Relaxed point defects in SnTi3O8 (Cmmm)

Each is one defect in a periodic cell, named by the atoms that it adds and removes. Nearby atoms may have rearranged, and its site needn't be the most stable one. Unless it was free, the lattice is the bulk crystal's, which may come from another functional.

One O vacancy (O63Sn8Ti24), relaxed in r2SCAN:
95
Lattice="6.5607 -6.5597 -6.0391 0 13.1193 0 13.1214 0 0" pbc="T T T"
Ti 16.507 6.559 -4.59
O 9.83 -4.608 -4.465
O 16.419 -4.597 -4.459
Ti 6.54 -3.297 -4.503
Ti 13.109 -3.259 -4.5
O 9.838 -1.971 -4.461
O 16.386 -1.972 -4.464
O 6.58 -1.315 -4.463
O 13.129 -1.312 -4.465
Ti 9.827 0 -4.512
Ti 16.334 0 -4.535
O 6.58 1.314 -4.463
O 13.129 1.311 -4.465
O 9.838 1.97 -4.461
O 16.386 1.971 -4.464
Ti 6.54 3.296 -4.503
Ti 13.109 3.258 -4.5
O 9.83 4.607 -4.465
O 16.419 4.596 -4.459
O 6.595 5.252 -4.46
O 13.092 5.258 -4.461
O 6.595 7.866 -4.46
O 13.092 7.86 -4.461
Ti 10.037 6.559 -4.331
O 4.592 0 -3.098
Ti 6.488 6.559 -3.084
O 7.844 -3.266 -3.01
Ti 9.803 -3.273 -3.016
O 11.843 -3.275 -3.016
Ti 6.717 0 -3.029
O 8.581 0 -3.025
O 11.13 0 -3.032
Ti 13.048 0 -2.956
O 15.173 0 -3.009
O 5.282 3.285 -3.023
O 7.844 3.265 -3.01
Ti 9.803 3.272 -3.016
O 11.843 3.274 -3.016
O 14.405 3.294 -3.029
Ti 16.364 3.287 -3.023
O 4.569 6.559 -3.008
O 8.612 6.559 -3.031
Ti 13.278 6.559 -3.011
O 15.141 6.559 -3.015
O 5.282 9.834 -3.023
O 14.405 9.824 -3.029
Ti 16.364 9.831 -3.023
O 11.153 6.559 -2.941
Ti 3.476 0 -1.708
O 6.531 -1.302 -1.578
O 13.156 -1.307 -1.58
O 6.531 1.301 -1.578
O 13.156 1.306 -1.58
O 3.269 1.951 -1.575
O 9.858 1.963 -1.581
O 3.277 4.589 -1.578
O 9.825 4.587 -1.575
O 6.569 5.248 -1.574
O 13.141 5.244 -1.577
O 6.569 7.87 -1.574
O 13.141 7.874 -1.577
O 3.277 8.529 -1.578
O 9.825 8.531 -1.575
O 3.269 11.167 -1.575
O 9.858 11.156 -1.581
Ti 6.548 3.301 -1.539
Ti 13.1 3.262 -1.536
Ti 3.266 6.559 -1.527
Ti 9.774 6.559 -1.505
Ti 6.548 9.817 -1.539
Ti 13.1 9.856 -1.536
Ti 9.946 0 -1.45
Sn 0.757 0 0
O 4.414 0 0
Sn 6.545 0 0
O 8.616 0 0
O 11.09 0 0
O 1.235 3.248 0
Sn 3.277 3.27 0
O 5.32 3.284 0
O 7.789 3.258 0
Sn 9.833 3.277 0
O 11.883 3.291 0
O 2.04 6.559 0
O 4.493 6.559 0
Sn 6.527 6.559 0
O 8.579 6.559 0
O 11.053 6.559 0
Sn 13.088 6.559 0
Sn 3.277 9.849 0
O 5.32 9.834 0
Sn 9.833 9.841 0
O 11.883 9.827 0
O 1.235 9.87 0
O 7.789 9.86 0
